Relaxed structures from a DFT study of Al on W's site in a stack of monoclinic HfO2(010) between W(110) electrodes

They can include metastable forms and reference structures, such as a clean host or a free molecule. Learned potentials proposed many of the starting structures, and made any amorphous part.

A periodic cell (AlHf56O112W74), relaxed in r2SCAN:
243
Lattice="10.59 0 0 -1.6816 10.0883 0 0.0803 -0.7164 30.0287" pbc="T T T"
W 0.725 6.08 0.042
W 6.096 7.469 0.018
W 5.495 2.147 0.084
W 3.273 6.772 0.074
W 3.165 4.145 0.154
W 8.474 5.42 0.15
W 4.046 0.355 2.169
W 6.78 1.037 2.15
W 9.486 1.714 2.151
W 1.607 2.372 2.189
W 4.309 3.049 2.237
W 7.025 3.733 2.233
W 9.756 4.386 2.198
W 1.856 5.059 2.246
W 7.292 6.426 2.218
W -0.579 7.091 2.219
W 2.127 7.772 2.231
W 4.836 8.448 2.176
W 7.569 9.106 2.176
W -0.321 9.785 2.16
W 4.605 5.752 2.26
W 8.005 0.016 4.398
W 0.13 0.689 4.418
W 2.835 1.362 4.438
W 5.546 2.031 4.431
W 8.269 2.706 4.41
W 0.384 3.372 4.447
W 5.806 4.724 4.448
W 8.525 5.397 4.445
W 6.068 7.418 4.428
W 8.786 8.096 4.427
W 3.61 9.44 4.422
W 3.095 4.059 4.476
W 0.635 6.076 4.456
W 3.352 6.753 4.457
W 0.886 8.772 4.452
W 6.779 1.01 6.604
W 9.485 1.678 6.641
W 4.854 8.419 6.645
W 7.545 9.067 6.627
W 4.068 0.356 6.662
W 1.56 2.382 6.695
W 4.308 3.033 6.712
W 7.029 3.713 6.665
W 9.755 4.409 6.687
W 1.846 5.064 6.695
W 4.586 5.736 6.702
W 7.302 6.384 6.671
W -0.594 7.064 6.68
W 2.11 7.761 6.663
W -0.328 9.784 6.709
W 8.206 2.717 8.739
W -0.058 0.637 8.845
W 3.342 6.677 8.843
W 6.137 7.394 8.835
W 3.651 9.335 8.795
W 8.036 0.044 8.885
Al 2.875 1.371 8.914
W 5.609 1.987 8.851
W 2.988 4.06 8.858
W 8.806 8.041 8.927
W 0.839 8.705 8.854
W 0.405 3.383 8.997
W 5.861 4.648 9.011
W 8.585 5.318 8.97
W 0.613 6.106 8.961
O 3.978 5.316 10.328
O 2.625 0.139 10.437
O 0.405 1.904 10.43
O 5.164 1.73 10.822
O 5.732 7.438 10.81
O 3.729 9.227 10.796
O 7.974 -0.051 10.861
O 5.962 4.16 11.067
Hf 3.973 3.198 11.399
Hf 7.42 8.493 11.413
Hf 7.895 3.656 11.605
Hf 1.976 8.701 11.562
Hf 1.094 0.818 11.942
Hf 0.21 5.796 11.943
Hf 6.366 0.566 11.988
Hf 5.515 5.952 12.098
O 2.776 1.918 12.517
O 7.966 1.912 12.531
O 1.884 6.922 12.494
O 7.229 6.896 12.71
O 9.327 4.514 12.833
O 8.565 9.582 12.859
O 4.104 4.519 13.031
O 0.621 9.51 13.045
O 1.318 4.573 13.118
O 3.202 9.572 13.133
O 6.78 4.533 13.279
O -0.725 6.975 13.326
O 5.882 9.494 13.286
O 0.126 1.894 13.391
O 5.37 1.968 13.404
O 4.478 6.98 13.46
Hf 8.965 0.812 14.082
Hf 3.671 0.878 14.121
Hf 2.787 5.847 14.08
Hf 8.183 5.857 14.174
Hf 0.148 3.587 14.528
Hf -0.706 8.655 14.528
Hf 5.429 3.626 14.626
Hf 4.55 8.665 14.644
O 8.927 2.576 15.133
O 3.656 2.584 15.223
O 2.77 7.59 15.21
O 8.158 7.616 15.211
O 2.373 -0.048 15.563
O 10.323 -0.031 15.597
O 1.568 4.986 15.612
O 9.529 4.983 15.622
O 5.009 -0.027 15.715
O 7.694 -0.018 15.679
O 4.191 5.016 15.682
O 6.873 5.018 15.691
O 1.006 2.556 16.038
O 0.165 7.594 16.026
O 6.308 2.549 16.087
O 5.476 7.592 16.079
Hf 2.758 3.615 16.734
Hf 8.065 3.574 16.716
Hf 1.904 8.648 16.716
Hf 7.217 8.648 16.715
Hf 1.009 0.815 17.138
Hf 0.19 5.852 17.144
Hf 6.317 0.801 17.184
Hf 5.478 5.854 17.179
O 2.752 1.846 17.787
O 8.064 1.851 17.811
O 1.907 6.907 17.82
O 7.211 6.909 17.827
O 4.036 4.464 18.205
O 9.341 4.461 18.159
O 0.541 9.504 18.245
O 3.198 9.491 18.209
O 8.502 9.506 18.156
O 6.689 4.445 18.279
O 1.39 4.461 18.271
O 5.85 9.493 18.284
O 0.111 1.848 18.64
O -0.726 6.882 18.635
O 5.398 1.851 18.665
O 4.552 6.893 18.666
Hf 3.654 0.808 19.307
Hf 8.952 0.789 19.317
Hf 8.109 5.822 19.303
Hf 2.811 5.854 19.327
Hf -0.723 8.606 19.734
Hf 0.098 3.58 19.75
Hf 5.383 3.594 19.754
Hf 4.564 8.631 19.767
O 3.627 2.547 20.384
O 8.933 2.536 20.38
O 8.137 7.55 20.395
O 2.828 7.566 20.446
O 2.378 -0.095 20.76
O 7.663 -0.085 20.771
O 10.311 -0.093 20.841
O 1.519 4.979 20.787
O 6.812 4.969 20.767
O 5.008 -0.07 20.875
O 4.16 4.958 20.906
O 9.458 4.96 20.875
O 0.998 2.522 21.22
O 6.272 2.515 21.228
O 5.491 7.53 21.213
O 0.183 7.563 21.236
Hf 2.715 3.579 21.914
Hf 7.994 3.569 21.886
Hf 1.904 8.631 21.92
Hf 7.203 8.581 21.875
Hf 1.016 0.756 22.307
Hf 6.251 0.813 22.366
Hf 0.153 5.832 22.359
Hf 5.425 5.834 22.382
O 2.742 1.83 22.948
O 8.015 1.808 22.959
O 1.869 6.923 23.09
O 7.175 6.886 23.072
O 5.814 9.395 23.315
O 1.337 4.424 23.445
O 6.609 4.394 23.365
O 9.275 4.395 23.395
O 8.514 9.377 23.375
O 0.539 9.486 23.437
O 3.183 9.493 23.396
O 3.947 4.471 23.457
O 0.094 1.771 23.764
O 4.482 6.883 23.848
O 5.35 1.894 23.876
O -0.724 6.857 23.851
Hf 8.902 0.651 24.356
Hf 3.587 0.834 24.527
Hf 2.743 5.826 24.541
Hf 8.096 5.754 24.469
Hf -0.005 3.452 24.927
Hf 4.563 8.677 24.902
Hf 5.272 3.615 25.002
Hf -0.641 8.619 25.016
O 7.387 0.145 25.63
O 9.075 2.189 25.625
O 3.467 2.565 25.654
O 6.682 5.008 25.745
O 2.385 -0.094 25.924
O 4.955 -0.025 25.931
O 1.309 4.966 25.932
O 8.625 7.172 25.944
O 3.091 7.425 25.947
O 10.127 -0.392 26.094
O 9.255 4.635 26.104
O 3.946 4.955 26.223
O 5.842 7.601 26.287
O 0.54 7.597 26.416
O 0.844 2.413 26.494
O 6.117 2.669 26.597
Hf 2.428 3.606 27.108
Hf 1.983 8.917 27.163
Hf -0.223 5.962 27.295
Hf 6.404 0.753 27.381
Hf 9.929 1.259 27.358
Hf 7.5 4.071 27.363
Hf 7.491 8.094 27.364
Hf 4.516 6.578 27.478
O 8.222 -0.295 27.924
O 8.185 2.146 27.906
O 4.001 8.709 27.896
O 0.56 4.309 28.325
O 5.975 5.236 28.27
O 8.523 5.875 28.259
O 4.449 0.791 28.392
O 2.283 2.337 28.745
W 8.115 -0.683 29.945
W 2.957 0.623 29.857
W 8.323 2.11 29.94
W 3.68 8.614 29.894
W 0.277 -0.104 29.977
W 0.487 2.605 29.951
W 5.786 4.072 30.021
W 8.902 7.349 29.954
W 0.981 8.059 29.966

A periodic cell (AlHf56O112W74), relaxed in r2SCAN:
243
Lattice="10.59 0 0 -1.6816 10.0883 0 0.0803 -0.7164 30.0287" pbc="T T T"
W 0.716 6.156 0.045
W 6.091 7.542 0.017
W 5.496 2.227 0.079
W 8.472 5.505 0.14
W 3.276 6.852 0.087
W 3.162 4.225 0.153
W 6.777 1.127 2.15
W 9.485 1.803 2.147
W 4.044 0.448 2.162
W 1.603 2.463 2.183
W 4.308 3.14 2.234
W 7.022 3.824 2.23
W 9.751 4.474 2.202
W 1.844 5.151 2.246
W 7.288 6.515 2.217
W -0.589 7.183 2.221
W 2.118 7.866 2.23
W 4.83 8.54 2.178
W 7.562 9.197 2.172
W -0.327 9.873 2.167
W 4.6 5.842 2.256
W 8 0.123 4.392
W 0.124 0.787 4.414
W 2.825 1.464 4.432
W 5.539 2.132 4.429
W 8.263 2.806 4.412
W 0.373 3.473 4.445
W 5.803 4.835 4.449
W 8.521 5.503 4.442
W 6.059 7.53 4.422
W 8.773 8.197 4.434
W 0.877 8.876 4.441
W 3.597 9.546 4.426
W 3.086 4.16 4.461
W 0.627 6.18 4.46
W 3.339 6.856 4.456
W 6.761 1.135 6.626
W 9.475 1.792 6.637
W 4.844 8.544 6.638
W 7.518 9.169 6.633
W 4.046 0.469 6.68
W 1.589 2.497 6.695
W 4.305 3.154 6.687
W 7.033 3.839 6.653
W 9.755 4.5 6.7
W 1.837 5.152 6.69
W 4.576 5.85 6.668
W 7.307 6.501 6.685
W -0.608 7.17 6.692
W 2.099 7.863 6.664
W -0.353 9.893 6.712
W 8.289 2.77 8.73
W 3.263 6.892 8.738
W -0.002 0.665 8.808
W 5.662 2.155 8.836
W 3.531 9.54 8.831
W 8.016 0.141 8.863
Al 2.642 1.299 8.943
W 3.074 4.231 8.855
W 5.85 4.883 8.886
W 5.98 7.519 8.892
W 0.822 8.754 8.944
W 0.373 3.504 9.006
W 8.448 5.558 8.976
W 0.55 6.15 8.987
W 8.757 8.15 8.952
O 3.682 2.415 9.877
O 1.148 1.815 10.168
O 9.48 3.088 10.456
O 4.54 4.728 10.597
O 5.161 -0.215 10.811
O 7.917 0.148 10.867
O 5.516 7.63 10.912
O 6.063 2.393 11.036
Hf 7.294 8.587 11.419
Hf 2.03 8.635 11.502
Hf 7.922 3.453 11.605
Hf 4.205 2.954 11.746
Hf 1.083 0.669 11.879
Hf 0.218 5.731 11.937
Hf 5.5 5.962 12.006
Hf 6.42 0.581 12.164
O 2.794 1.715 12.504
O 1.899 6.854 12.49
O 7.241 6.88 12.632
O 7.936 1.879 12.869
O 9.293 4.46 12.873
O 8.567 9.504 12.869
O 0.627 9.416 13.007
O 1.321 4.499 13.101
O 4.071 4.453 13.117
O 6.647 4.46 13.053
O 3.251 9.496 13.214
O 0.151 1.82 13.325
O 5.234 1.962 13.346
O -0.717 6.894 13.325
O 5.937 9.392 13.274
O 4.502 6.904 13.461
Hf 9.034 0.723 14.143
Hf 2.766 5.802 14.074
Hf 8.15 5.807 14.076
Hf 3.646 0.734 14.18
Hf 0.155 3.519 14.516
Hf -0.695 8.554 14.519
Hf 5.423 3.619 14.666
Hf 4.572 8.575 14.661
O 9.045 2.462 15.241
O 2.798 7.518 15.234
O 8.161 7.54 15.185
O 3.696 2.494 15.254
O 2.38 -0.144 15.57
O 10.366 -0.132 15.628
O 1.57 4.915 15.603
O 6.871 4.93 15.584
O 9.518 4.924 15.607
O 5.022 -0.1 15.74
O 7.712 -0.105 15.679
O 4.202 4.948 15.72
O 1.061 2.469 16.001
O 6.354 2.46 16.021
O 0.183 7.514 16.021
O 5.5 7.511 16.091
Hf 2.762 3.546 16.738
Hf 8.087 3.518 16.695
Hf 1.916 8.569 16.747
Hf 7.243 8.569 16.721
Hf 0.181 5.777 17.135
Hf 6.332 0.744 17.192
Hf 1.017 0.757 17.154
Hf 5.479 5.799 17.208
O 2.75 1.787 17.805
O 8.056 1.805 17.822
O 1.911 6.835 17.824
O 7.234 6.832 17.814
O 4.034 4.409 18.222
O 6.691 4.385 18.248
O 9.343 4.402 18.155
O 0.548 9.441 18.244
O 3.205 9.433 18.224
O 8.504 9.449 18.168
O 1.389 4.394 18.264
O 5.859 9.433 18.28
O 0.107 1.801 18.628
O 5.398 1.806 18.645
O -0.716 6.824 18.632
O 4.56 6.84 18.669
Hf 8.954 0.74 19.319
Hf 3.663 0.758 19.319
Hf 2.812 5.797 19.338
Hf 8.123 5.764 19.308
Hf -0.72 8.55 19.739
Hf 0.101 3.529 19.752
Hf 5.388 3.543 19.755
Hf 4.568 8.587 19.776
O 3.642 2.498 20.391
O 8.942 2.488 20.384
O 2.833 7.52 20.447
O 8.138 7.5 20.39
O 6.814 4.919 20.75
O 2.38 -0.14 20.759
O 7.664 -0.128 20.768
O 10.315 -0.14 20.84
O 1.52 4.934 20.783
O 5.014 -0.114 20.879
O 4.166 4.912 20.908
O 9.464 4.913 20.874
O 1.008 2.476 21.211
O 6.282 2.466 21.22
O 0.187 7.518 21.236
O 5.495 7.487 21.211
Hf 2.719 3.542 21.919
Hf 7.996 3.528 21.89
Hf 7.206 8.545 21.877
Hf 1.906 8.593 21.925
Hf 1.014 0.719 22.311
Hf 6.255 0.778 22.377
Hf 0.154 5.792 22.367
Hf 5.423 5.801 22.388
O 2.743 1.795 22.942
O 8.019 1.772 22.959
O 7.178 6.848 23.06
O 1.871 6.888 23.086
O 5.819 9.359 23.315
O 1.34 4.387 23.44
O 6.609 4.359 23.355
O 9.275 4.367 23.398
O 8.517 9.347 23.372
O 0.541 9.452 23.434
O 3.181 9.466 23.399
O 3.946 4.449 23.456
O 0.103 1.742 23.766
O 5.348 1.873 23.872
O -0.715 6.828 23.851
O 4.485 6.86 23.85
Hf 8.907 0.622 24.369
Hf 3.583 0.814 24.53
Hf 8.099 5.734 24.47
Hf 2.744 5.804 24.546
Hf -0.012 3.426 24.936
Hf 4.557 8.659 24.911
Hf 5.271 3.597 24.999
Hf -0.652 8.602 25.015
O 7.366 0.143 25.617
O 9.072 2.172 25.619
O 3.461 2.554 25.643
O 6.673 5.004 25.732
O 2.371 -0.104 25.922
O 4.941 -0.03 25.934
O 1.301 4.957 25.92
O 8.595 7.18 25.91
O 3.079 7.416 25.947
O 10.118 -0.394 26.086
O 9.246 4.628 26.123
O 3.944 4.948 26.223
O 5.828 7.602 26.293
O 0.525 7.589 26.422
O 0.836 2.408 26.509
O 6.115 2.673 26.598
Hf 2.426 3.607 27.095
Hf 1.967 8.913 27.168
Hf -0.233 5.961 27.311
Hf 6.396 0.755 27.381
Hf 9.912 1.25 27.382
Hf 7.482 4.087 27.37
Hf 7.482 8.09 27.365
Hf 4.498 6.585 27.491
O 8.216 -0.278 27.908
O 8.183 2.175 27.907
O 3.991 8.732 27.888
O 8.494 5.973 28.232
O 0.585 4.337 28.328
O 5.972 5.272 28.258
O 4.457 0.837 28.402
O 2.289 2.394 28.759
W 8.115 -0.607 29.94
W 2.953 0.69 29.863
W 8.324 2.184 29.939
W 0.476 2.696 29.945
W 3.682 8.691 29.89
W 0.274 -0.02 29.974
W 5.782 4.146 30.021
W 8.901 7.427 29.96
W 0.976 8.131 29.973

A periodic cell (Hf56O112W75), relaxed in r2SCAN:
243
Lattice="10.59 0 0 -1.6816 10.0883 0 0.0803 -0.7164 30.0287" pbc="T T T"
W 0.719 6.071 0.036
W 6.089 7.462 0.007
W 5.489 2.145 0.077
W 3.162 4.14 0.145
W 8.465 5.411 0.146
W 3.268 6.771 0.064
W 6.774 1.034 2.139
W 9.479 1.705 2.142
W -0.329 9.777 2.146
W 4.038 0.351 2.156
W 1.597 2.368 2.175
W 4.302 3.045 2.228
W 7.017 3.726 2.228
W 9.748 4.378 2.195
W 1.848 5.058 2.234
W 7.286 6.421 2.21
W -0.588 7.083 2.207
W 2.119 7.764 2.216
W 4.828 8.447 2.174
W 7.56 9.1 2.166
W 4.6 5.748 2.25
W 8 0.015 4.39
W 0.121 0.689 4.405
W 2.826 1.356 4.424
W 5.538 2.024 4.426
W 8.257 2.701 4.404
W 0.372 3.368 4.431
W 5.802 4.726 4.434
W 8.513 5.394 4.443
W 0.626 6.071 4.444
W 3.344 6.747 4.447
W 6.06 7.414 4.426
W 8.776 8.087 4.41
W 0.882 8.765 4.436
W 3.606 9.431 4.4
W 3.084 4.052 4.467
W 6.765 1.002 6.602
W 9.484 1.679 6.636
W 4.844 8.418 6.633
W 7.54 9.072 6.621
W 4.044 0.354 6.651
W 1.575 2.36 6.696
W 4.319 3.053 6.669
W 7.017 3.705 6.666
W 9.751 4.396 6.671
W 1.834 5.051 6.679
W 4.577 5.733 6.695
W 7.296 6.383 6.663
W -0.595 7.064 6.676
W 2.109 7.754 6.651
W -0.342 9.76 6.664
W 8.207 2.72 8.737
W 0.002 0.645 8.812
W 2.893 1.35 8.825
W 5.534 1.974 8.848
W 3.341 6.677 8.828
W 6.122 7.402 8.835
W 3.636 9.323 8.797
W 8.033 0.051 8.887
W 2.981 3.999 8.854
W 0.612 6.097 8.939
W 8.792 8.047 8.906
W 0.829 8.744 8.874
W 0.36 3.409 9.007
W 5.862 4.66 8.992
W 8.578 5.327 8.961
O 3.945 5.287 10.297
O 0.368 1.892 10.438
O 2.617 0.076 10.54
O 5.737 7.439 10.812
O 3.742 9.242 10.81
O 7.985 -0.047 10.861
O 5.258 1.787 10.858
O 5.975 4.215 11.05
Hf 3.998 3.197 11.414
Hf 7.433 8.494 11.405
Hf 7.889 3.655 11.609
Hf 2.003 8.689 11.582
Hf 0.207 5.789 11.945
Hf 6.384 0.554 12.011
Hf 1.108 0.83 11.953
Hf 5.524 5.969 12.115
O 2.795 1.922 12.527
O 7.98 1.912 12.541
O 1.882 6.906 12.504
O 7.236 6.904 12.716
O 9.324 4.513 12.835
O 8.578 9.587 12.85
O 4.11 4.53 13.035
O 1.317 4.567 13.124
O 0.633 9.511 13.081
O 3.214 9.57 13.151
O 6.78 4.535 13.284
O -0.723 6.973 13.328
O 5.899 9.489 13.301
O 0.139 1.896 13.41
O 5.378 1.964 13.425
O 4.474 6.991 13.467
Hf 8.978 0.814 14.089
Hf 3.677 0.874 14.137
Hf 2.787 5.846 14.088
Hf 8.187 5.858 14.18
Hf 0.151 3.59 14.539
Hf -0.697 8.656 14.534
Hf 5.432 3.626 14.636
Hf 4.556 8.668 14.658
O 8.931 2.577 15.142
O 3.655 2.588 15.23
O 2.775 7.59 15.222
O 8.162 7.615 15.216
O 2.378 -0.044 15.585
O 10.33 -0.032 15.6
O 1.57 4.988 15.619
O 9.531 4.986 15.628
O 5.013 -0.025 15.727
O 7.699 -0.015 15.688
O 4.194 5.018 15.689
O 6.877 5.019 15.696
O 1.008 2.56 16.05
O 0.171 7.594 16.031
O 6.31 2.553 16.098
O 5.482 7.592 16.086
Hf 2.76 3.617 16.742
Hf 8.069 3.576 16.722
Hf 1.908 8.649 16.726
Hf 7.223 8.648 16.72
Hf 1.014 0.816 17.144
Hf 6.322 0.804 17.193
Hf 0.192 5.854 17.151
Hf 5.481 5.854 17.186
O 2.755 1.849 17.797
O 8.068 1.855 17.819
O 1.907 6.909 17.829
O 7.214 6.911 17.833
O 4.039 4.466 18.211
O 9.345 4.463 18.164
O 3.202 9.492 18.217
O 8.506 9.508 18.159
O 6.692 4.447 18.284
O 1.393 4.463 18.277
O 0.545 9.506 18.254
O 5.855 9.495 18.29
O 0.114 1.85 18.647
O -0.724 6.885 18.639
O 5.401 1.853 18.671
O 4.553 6.896 18.67
Hf 3.657 0.81 19.314
Hf 8.955 0.791 19.322
Hf 8.112 5.824 19.308
Hf 2.814 5.856 19.333
Hf -0.72 8.608 19.738
Hf 0.1 3.582 19.754
Hf 5.386 3.596 19.759
Hf 4.567 8.633 19.771
O 3.631 2.549 20.39
O 8.936 2.538 20.384
O 8.14 7.551 20.4
O 2.832 7.568 20.452
O 2.381 -0.093 20.767
O 7.665 -0.082 20.775
O 10.313 -0.091 20.843
O 1.521 4.982 20.792
O 6.814 4.972 20.77
O 5.01 -0.068 20.879
O 4.162 4.961 20.91
O 9.46 4.963 20.877
O 1.001 2.524 21.223
O 6.274 2.517 21.231
O 5.494 7.531 21.214
O 0.185 7.565 21.238
Hf 2.717 3.582 21.917
Hf 7.995 3.572 21.888
Hf 1.906 8.633 21.924
Hf 7.205 8.583 21.877
Hf 1.017 0.758 22.31
Hf 6.253 0.816 22.368
Hf 0.153 5.835 22.361
Hf 5.427 5.836 22.384
O 2.741 1.833 22.952
O 8.015 1.811 22.961
O 1.867 6.926 23.094
O 7.174 6.889 23.076
O 5.815 9.397 23.315
O 1.337 4.427 23.447
O 6.611 4.397 23.366
O 9.276 4.4 23.395
O 8.516 9.38 23.376
O 0.54 9.488 23.44
O 3.184 9.495 23.397
O 3.948 4.474 23.459
O 0.093 1.774 23.762
O 4.481 6.886 23.847
O 5.349 1.898 23.875
O -0.726 6.862 23.852
Hf 8.902 0.654 24.356
Hf 3.587 0.836 24.529
Hf 2.744 5.828 24.543
Hf 8.097 5.757 24.471
Hf -0.004 3.454 24.924
Hf 4.564 8.679 24.902
Hf 5.272 3.618 25.003
Hf -0.64 8.622 25.018
O 7.386 0.149 25.628
O 9.075 2.193 25.623
O 3.468 2.568 25.655
O 6.681 5.012 25.745
O 2.383 -0.089 25.925
O 4.955 -0.023 25.929
O 1.31 4.969 25.933
O 3.093 7.427 25.945
O 8.63 7.171 25.955
O 10.126 -0.388 26.09
O 9.256 4.638 26.095
O 3.947 4.957 26.222
O 5.843 7.604 26.284
O 0.546 7.599 26.408
O 0.845 2.414 26.488
O 6.117 2.67 26.595
Hf 2.427 3.608 27.107
Hf 1.983 8.919 27.162
Hf -0.222 5.965 27.29
Hf 6.401 0.756 27.377
Hf 9.932 1.263 27.354
Hf 7.505 4.073 27.357
Hf 7.49 8.108 27.364
Hf 4.517 6.581 27.473
O 8.218 -0.287 27.92
O 8.191 2.151 27.903
O 4 8.712 27.892
O 0.547 4.303 28.319
O 5.979 5.24 28.265
O 8.533 5.841 28.265
O 4.441 0.79 28.385
O 2.277 2.334 28.738
W 2.95 0.618 29.848
W 8.105 -0.688 29.943
W 8.315 2.105 29.934
W 0.484 2.598 29.95
W 8.893 7.341 29.94
W 3.675 8.61 29.89
W 0.272 -0.113 29.964
W 5.779 4.069 30.01
W 0.97 8.054 29.951
